Relaxed point defects in CdZn2Be2S5 (P21)

Each is one defect in a periodic cell, named by the atoms that it adds and removes. Nearby atoms may have rearranged, and its site needn't be the most stable one. Unless it was free, the lattice is the bulk crystal's, which may come from another functional.

P in place of one S atom (Be16Cd8PS39Zn16, charge +1), relaxed in r2SCAN+rVV10:
80
Lattice="-3.1724 6.099 -9.3628 -3.1724 -6.099 -9.3628 -12.6585 0 -0.0095" pbc="T T T"
S -17.655 -1.02 -16.809
S -11.396 -0.926 -16.832
Cd -7.303 -0.086 -16.829
Cd -13.732 -0.002 -16.816
S -10.493 2.331 -15.051
S -16.689 2.335 -14.983
Zn -16.839 -0.021 -14.895
Zn -10.55 -0.027 -14.883
S -8.41 -0.913 -14.751
S -14.72 -0.938 -14.711
S -7.441 2.115 -13.416
Zn -5.381 -3.013 -13.275
S -13.742 2.106 -13.342
Zn -11.671 -3.042 -13.167
Zn -5.327 3.092 -13.178
Be -13.754 -0.01 -13.104
Be -7.455 -0.029 -13.11
Zn -11.674 3.078 -13.13
S -11.735 -0.713 -13.001
S -5.431 -0.688 -13.026
S -4.479 -4.009 -11.421
Cd -14.807 -3.008 -11.378
S -14.918 -0.499 -11.398
S -8.57 -0.541 -11.373
Be -4.322 0.025 -11.351
Be -10.633 0.011 -11.34
S -10.754 2.11 -11.25
S -4.509 2.107 -11.258
Cd -14.843 3.046 -11.29
S -10.894 -3.979 -11.168
Cd -8.516 -3.068 -11.213
Cd -8.437 3.088 -11.234
S -5.225 -0.754 -9.618
S -11.58 -0.721 -9.606
S -11.569 5.339 -9.617
S -5.222 5.352 -9.631
Zn -5.199 -3.04 -9.506
Zn -13.764 0.027 -9.457
Zn -7.413 0.007 -9.42
Zn -13.758 6.044 -9.424
Zn -11.615 3.05 -9.314
Zn -5.266 3.056 -9.294
Zn -11.621 -2.969 -9.219
P -14.114 -3.887 -9.148
S -7.353 -3.783 -9.067
S -13.794 2.301 -9.138
S -7.444 2.299 -9.085
S -3.375 -3.771 -8.047
S -8.223 -0.921 -7.463
Cd -4.192 -0.024 -7.46
Be -8.363 -2.996 -7.398
S -14.481 -0.842 -7.424
Cd -10.549 0.046 -7.436
S -10.448 2.546 -7.369
Be -14.692 3.013 -7.392
Be -8.383 3.078 -7.378
S -10.444 -3.58 -7.338
S -4.121 2.496 -7.338
Be -14.352 -2.853 -7.242
S -13.59 2.351 -5.723
S -7.29 2.363 -5.69
Be -11.519 -3.054 -5.568
Be -11.57 3.046 -5.636
Be -5.269 3.039 -5.623
Zn -7.391 0.042 -5.527
Zn -13.635 0.056 -5.471
S -11.542 -0.94 -5.354
S -5.261 -0.928 -5.345
Be -5.56 -2.926 -5.166
S -10.589 2.095 -4.051
S -4.329 2.134 -3.986
S -2.263 -0.702 -3.665
Be -10.588 -0.018 -3.739
Be -4.273 0.02 -3.725
S -8.558 -0.694 -3.643
S -11.74 -0.562 -2.041
S -5.403 -0.493 -1.995
Be -1.136 0.003 -2.007
Be -7.488 0.023 -1.949
Zn -4.216 0.015 -0.044

P in place of one S atom (Be16Cd8PS39Zn16, charge +3), relaxed in r2SCAN+rVV10:
80
Lattice="-3.1724 6.099 -9.3628 -3.1724 -6.099 -9.3628 -12.6585 0 -0.0095" pbc="T T T"
S -11.404 -0.914 -16.834
Cd -7.486 -0.009 -16.789
S -17.793 -0.943 -16.746
Cd -13.679 0.049 -16.696
S -16.759 2.326 -15.1
S -10.405 2.342 -15.041
Zn -10.528 0.02 -14.891
Zn -16.879 0.005 -14.826
S -14.783 -0.944 -14.705
S -8.439 -0.95 -14.689
Zn -11.724 -2.956 -13.469
S -7.425 2.103 -13.372
S -13.79 2.066 -13.323
Zn -5.337 -3.061 -13.153
Zn -11.695 3.046 -13.245
Be -13.787 -0.056 -13.083
Be -7.443 -0.012 -13.103
Zn -5.33 3.048 -13.146
S -11.765 -0.694 -13.029
S -5.436 -0.736 -12.994
S -10.799 -3.93 -11.542
S -14.909 -0.657 -11.366
S -8.586 -0.492 -11.371
Be -10.624 0.041 -11.391
Cd -14.7 -3.198 -11.344
Be -4.33 -0.046 -11.324
S -10.777 2.148 -11.325
Cd -14.897 3.001 -11.337
Cd -8.44 3.087 -11.309
S -4.4 -3.997 -11.222
Cd -8.361 -2.96 -11.22
S -4.505 2.05 -11.242
P -12.41 -4.153 -10.171
S -5.246 -0.758 -9.6
S -11.545 -0.541 -9.551
S -5.254 5.338 -9.616
Zn -13.829 -0.01 -9.462
Zn -13.983 5.423 -9.473
Zn -7.409 0.04 -9.431
Zn -5.273 -3.03 -9.312
Zn -11.638 2.48 -9.291
Zn -5.285 3.045 -9.297
S -7.449 -3.8 -9.074
S -13.883 2.326 -9.112
S -7.472 2.322 -9.149
Zn -11.415 -2.64 -8.812
S -14.538 -0.961 -7.468
S -8.196 -0.918 -7.479
Be -8.352 3.096 -7.452
Cd -4.247 0.018 -7.438
S -10.468 2.649 -7.393
S -4.122 -3.595 -7.347
Be -8.273 -2.993 -7.325
Cd -10.442 0.126 -7.295
S -4.141 2.518 -7.335
Be -14.766 3.044 -7.322
S -10.313 -3.551 -7.137
Be -14.927 -2.87 -6.973
S -7.257 2.336 -5.802
S -13.642 2.326 -5.698
Be -11.654 3.051 -5.659
Be -5.244 -3.059 -5.582
Zn -7.332 0.014 -5.555
Be -5.252 3.045 -5.607
Be -11.573 -3.042 -5.52
Zn -13.716 0.013 -5.497
S -11.607 -0.94 -5.357
S -5.237 -0.943 -5.341
S -10.595 2.079 -4.155
S -4.307 2.111 -3.962
Be -10.588 -0.018 -3.802
S -8.596 -0.732 -3.7
Be -4.29 -0.011 -3.732
S -2.276 -0.718 -3.64
Be -7.439 0.041 -2.174
S -11.789 -0.562 -2.094
S -5.445 -0.503 -1.992
Be -1.203 0.007 -1.969
S -8.588 -0.05 -0.268
Zn -4.25 0.015 -0.053

P in place of one S atom (Be16Cd8PS39Zn16, atomic moments summing to 0.6 μB), relaxed in r2SCAN+rVV10:
80
Lattice="-3.1724 6.099 -9.3628 -3.1724 -6.099 -9.3628 -12.6585 0 -0.0095" pbc="T T T"
S -17.701 -0.961 -16.831
S -11.39 -0.931 -16.827
Cd -13.72 0.023 -16.827
Cd -7.35 0.026 -16.8
S -10.465 2.347 -15.075
S -16.779 2.339 -15.048
Zn -16.857 -0.003 -14.897
Zn -10.521 0.014 -14.895
S -14.73 -0.938 -14.724
S -8.403 -0.934 -14.716
S -13.768 2.101 -13.395
S -7.45 2.112 -13.362
Zn -11.624 -3.046 -13.214
Zn -5.284 -3.046 -13.176
Zn -11.662 3.069 -13.203
Zn -5.337 3.062 -13.172
Be -13.746 -0.017 -13.117
Be -7.426 -0.011 -13.104
S -11.727 -0.711 -13.024
S -5.401 -0.714 -13.007
S -14.875 -0.526 -11.371
S -8.559 -0.511 -11.374
Be -10.63 0.035 -11.354
S -10.765 -3.982 -11.283
Cd -14.707 -3.038 -11.319
Cd -8.454 -3.02 -11.283
Be -4.302 0.004 -11.331
S -10.797 2.124 -11.274
S -4.463 2.096 -11.255
Cd -14.789 3.026 -11.291
Cd -8.471 3.071 -11.273
S -4.389 -3.989 -11.235
S -11.532 -0.703 -9.625
S -5.222 -0.75 -9.611
S -11.573 5.355 -9.629
S -5.216 5.356 -9.606
Zn -11.663 -2.991 -9.387
Zn -13.724 0.006 -9.403
Zn -7.404 0.009 -9.417
Zn -5.263 -3.043 -9.303
Zn -11.604 3.061 -9.316
Zn -5.259 3.059 -9.306
S -7.446 -3.794 -9.115
S -13.779 2.3 -9.107
S -7.443 2.306 -9.109
P -13.8 -3.831 -9.024
S -8.208 -0.94 -7.464
S -10.482 -3.558 -7.397
Be -8.386 -3.032 -7.404
S -14.56 -0.915 -7.447
Cd -10.525 0.026 -7.443
Cd -4.225 0.022 -7.432
S -10.434 2.538 -7.362
Be -14.695 3.059 -7.381
Be -8.361 3.073 -7.391
S -4.149 -3.558 -7.322
Be -14.744 -3.005 -7.331
S -4.108 2.532 -7.346
S -13.583 2.342 -5.704
S -7.249 2.346 -5.719
Be -11.585 -3.064 -5.639
Be -5.272 -3.055 -5.602
Be -11.566 3.045 -5.632
Be -5.227 3.045 -5.612
Zn -13.685 0.014 -5.522
Zn -7.355 0.016 -5.529
S -11.567 -0.943 -5.374
S -5.243 -0.933 -5.338
S -10.57 2.092 -4.041
S -4.238 2.116 -3.998
Be -10.586 -0.031 -3.762
S -8.562 -0.704 -3.66
Be -4.258 -0.007 -3.733
S -2.237 -0.702 -3.64
S -11.73 -0.57 -2.05
S -5.393 -0.517 -2.003
Be -7.467 0.02 -1.978
Be -1.123 0.004 -1.969
Zn -10.605 0.022 -0.103
Zn -4.228 0.008 -0.053

P in place of one S atom (Be16Cd8PS39Zn16, charge +2, atomic moments summing to 0.6 μB), relaxed in r2SCAN+rVV10:
80
Lattice="-3.1724 6.099 -9.3628 -3.1724 -6.099 -9.3628 -12.6585 0 -0.0095" pbc="T T T"
S -11.367 -0.965 -16.806
S -17.707 -0.94 -16.841
Cd -13.741 -0.18 -16.847
Cd -7.376 -0.024 -16.802
S -16.799 2.317 -15.073
S -10.325 2.319 -14.98
Zn -16.879 -0.03 -14.888
Zn -10.492 -0.02 -14.872
S -14.753 -0.945 -14.729
S -8.385 -0.947 -14.705
S -13.748 2.099 -13.436
Zn -11.71 -3.021 -13.308
S -7.407 2.103 -13.35
Zn -5.319 -3.016 -13.21
Zn -11.639 3.071 -13.188
Zn -5.337 3.066 -13.151
Be -13.769 -0.034 -13.117
Be -7.413 -0.013 -13.102
S -11.748 -0.705 -13.033
S -5.401 -0.705 -12.998
Cd -8.573 -3 -11.482
S -10.849 -4.025 -11.43
S -14.892 -0.538 -11.387
S -8.563 -0.519 -11.373
Be -10.641 -0.001 -11.354
Cd -14.803 -3.06 -11.308
Be -4.291 0.032 -11.344
S -10.811 2.083 -11.272
S -4.421 2.125 -11.258
Cd -8.497 3.043 -11.294
Cd -14.747 3.061 -11.262
S -4.531 -3.996 -11.245
S -11.577 5.332 -9.675
S -11.547 -0.792 -9.627
S -5.229 -0.713 -9.608
S -5.26 5.384 -9.609
Zn -11.603 -3.098 -9.488
Zn -7.471 5.962 -9.459
Zn -13.731 -0.009 -9.434
Zn -7.424 0.012 -9.425
Zn -4.882 -2.913 -9.314
Zn -11.592 3.023 -9.316
Zn -5.269 3.065 -9.321
S -8.009 -3.872 -9.081
S -13.759 -3.797 -9.116
S -13.766 2.28 -9.109
S -7.449 2.302 -9.136
P -9.835 -3.748 -7.996
S -14.543 -0.937 -7.477
Cd -10.529 -0.014 -7.478
Be -14.677 -3.009 -7.4
S -8.162 -0.883 -7.42
Cd -4.191 0.063 -7.43
S -10.438 2.5 -7.363
S -4.109 2.557 -7.374
Be -8.359 3.029 -7.401
Be -14.698 3.067 -7.405
S -4.09 -3.599 -7.323
Be -8.096 -2.891 -7.162
S -13.613 2.348 -5.723
S -7.25 2.353 -5.738
Be -5.181 -3.037 -5.566
Be -11.598 3.016 -5.648
Be -5.229 3.041 -5.642
Zn -13.72 0.032 -5.542
Zn -7.312 0.055 -5.479
S -11.589 -0.941 -5.37
S -5.211 -0.931 -5.363
Be -11.869 -2.941 -5.184
S -10.636 2.098 -4.038
S -4.235 2.092 -4.05
Be -10.6 -0.01 -3.75
Be -4.238 -0.022 -3.757
S -8.588 -0.725 -3.689
S -2.226 -0.708 -3.65
S -5.416 -0.539 -2.055
S -11.734 -0.521 -2.02
Be -7.485 -0.007 -2.038
Be -1.146 0.003 -1.969
Zn -10.577 0.003 -0.066

P in place of one S atom (Be36Cd18PS89Zn36, charge -1), relaxed in r2SCAN+rVV10:
180
Lattice="9.486 6.099 -9.3532 -9.5017 6.099 -9.3675 -3.1568 12.198 9.358" pbc="T T T"
S 1.295 11.213 -16.817
Cd -0.99 12.241 -16.817
S -2.074 11.263 -14.736
S -1.103 14.307 -13.365
Zn -5.341 9.131 -13.175
Zn 1.014 9.159 -13.206
Be -1.096 12.18 -13.116
Be -1.102 18.279 -13.107
S 0.93 11.489 -13.02
S -2.225 11.68 -11.381
S 4.1 11.674 -11.378
S -2.233 17.771 -11.37
S -4.438 8.202 -11.267
S 1.876 8.211 -11.268
Cd -2.141 9.168 -11.278
Cd 4.212 9.162 -11.28
Be -4.304 12.215 -11.344
Be 2.026 12.21 -11.341
S -4.464 14.313 -11.27
Cd -2.135 15.26 -11.281
S 1.866 14.303 -11.243
S -5.206 11.45 -9.635
S 1.111 11.444 -9.618
S -5.226 17.53 -9.621
S 1.108 17.538 -9.611
Zn -7.397 6.167 -9.419
Zn -1.071 12.19 -9.423
Zn -1.071 18.292 -9.417
Zn -5.358 9.124 -9.307
Zn 1.07 9.149 -9.313
Zn -5.278 15.227 -9.305
Zn 1.056 15.244 -9.296
P -7.471 8.392 -9.074
S -1.105 8.4 -9.105
S 5.222 8.403 -9.103
S -1.122 14.489 -9.103
S -1.122 20.577 -9.105
S -1.902 5.168 -7.464
S 4.449 5.16 -7.46
Cd -4.244 6.151 -7.487
S -8.208 11.281 -7.452
S -1.869 11.26 -7.46
S 4.455 11.258 -7.461
Cd -4.214 12.19 -7.458
S -1.883 17.35 -7.46
Cd 2.123 6.119 -7.439
S -4.079 8.647 -7.351
S 2.225 8.631 -7.352
Be -8.379 9.172 -7.379
Be -2.026 9.162 -7.379
Be 4.299 9.162 -7.384
Cd 2.127 12.211 -7.444
Be -2.042 15.256 -7.385
Cd -4.215 18.305 -7.447
S -4.117 20.813 -7.353
Be -2.041 21.343 -7.379
S 8.517 8.645 -7.319
S -4.111 14.714 -7.349
S 2.219 14.724 -7.341
S -7.262 8.443 -5.687
S -0.922 8.438 -5.706
S 5.381 8.433 -5.7
S -7.266 14.543 -5.711
S -0.936 14.536 -5.708
S 5.39 14.536 -5.703
S -7.272 20.638 -5.709
S -0.933 20.623 -5.707
Zn -7.349 6.116 -5.556
Be -5.236 9.129 -5.632
Be 1.093 9.134 -5.615
Be 7.398 9.132 -5.603
Be -5.244 15.231 -5.618
Be 1.087 15.229 -5.608
Be -5.247 21.334 -5.619
Zn -1.029 6.105 -5.532
Zn 5.303 6.099 -5.516
Zn -7.36 12.209 -5.53
Zn -1.025 12.206 -5.529
Zn 5.299 12.206 -5.52
Zn -7.364 18.307 -5.524
Zn -1.031 18.302 -5.525
S -5.23 5.16 -5.376
S 1.089 5.157 -5.362
S -5.239 11.259 -5.356
S 1.094 11.259 -5.353
S 1.087 17.35 -5.353
S -5.24 17.354 -5.355
S 7.41 11.259 -5.344
S -4.256 8.205 -4.013
S 2.068 8.21 -4.009
S -10.594 14.3 -4.016
S -4.263 14.307 -4.005
S 2.067 14.304 -3.998
S -4.255 20.407 -4.013
S 2.065 20.404 -4.018
Zn -2.139 3.052 -3.844
Be -4.252 6.08 -3.763
Zn -8.46 9.145 -3.839
Zn -2.144 9.151 -3.847
Zn 4.179 9.152 -3.838
Be -4.257 12.181 -3.751
Zn -2.146 15.248 -3.839
Zn -8.482 15.257 -3.848
Zn 4.189 15.25 -3.83
S -2.233 5.387 -3.661
S 4.093 5.381 -3.651
Be 2.069 6.081 -3.744
S -8.566 11.481 -3.654
S -2.232 11.487 -3.657
Be 2.072 12.18 -3.739
S -8.571 17.585 -3.664
S -2.231 17.58 -3.654
S 4.09 17.579 -3.659
Be -4.254 18.285 -3.749
Be 2.073 18.283 -3.748
S 4.093 11.486 -3.649
S 0.931 5.592 -2.033
Be -1.126 6.115 -1.986
S -5.387 11.671 -2.014
S 0.939 11.664 -2.01
Be -7.464 12.205 -1.985
Be -1.132 12.208 -1.978
Be 5.194 12.208 -1.97
S -5.379 17.778 -2.016
S 0.945 17.78 -2.007
Be -7.463 18.31 -1.981
Be -1.13 18.314 -1.978
S -1.299 2.105 -1.932
S -1.301 8.214 -1.903
Cd 1.036 9.14 -1.911
Cd -5.292 9.158 -1.93
S -7.623 14.295 -1.916
S -1.285 14.305 -1.903
S 5.034 14.3 -1.891
Cd -11.625 15.266 -1.922
Cd -5.306 15.272 -1.921
Cd 1.041 15.269 -1.91
Cd 1.085 3.046 -1.826
S -2.048 5.344 -0.266
S -2.051 11.447 -0.256
S -8.381 17.507 -0.283
S -2.049 17.548 -0.259
S 4.286 17.555 -0.25
Zn -4.22 6.092 -0.072
Zn 2.104 6.063 -0.073
Zn -4.227 12.203 -0.06
Zn 2.102 12.195 -0.057
Zn -4.231 18.302 -0.052
Zn -2.06 3.037 0.035
Zn -8.429 15.239 0.043
Zn 2.113 18.308 -0.048
Zn -2.099 9.148 0.055
Zn -2.095 15.252 0.052
Zn 4.241 15.268 0.061
S -4.275 14.499 0.247
S -4.278 8.392 0.252
S 2.052 8.383 0.263
S 2.062 14.492 0.258
Cd -1.03 6.107 1.915
S -5.038 11.255 1.892
S 1.295 11.259 1.9
Cd -7.364 12.215 1.918
Cd -1.031 12.219 1.922
S -0.942 8.627 2.009
Be -5.193 9.161 1.972
Be 1.135 9.161 1.975
S -7.267 14.721 2
S -0.936 14.729 2.001
Be -5.197 15.271 1.966
Be 1.139 15.262 1.979
S -4.097 14.538 3.635
Be -2.072 9.132 3.743
Be -8.401 15.236 3.73
Be -2.07 15.228 3.744
Zn -4.186 12.209 3.83
S -2.072 11.254 3.996
S -1.113 14.307 5.351
Be -1.102 12.189 5.618
S -2.226 11.65 7.336
Be -4.282 12.216 7.37
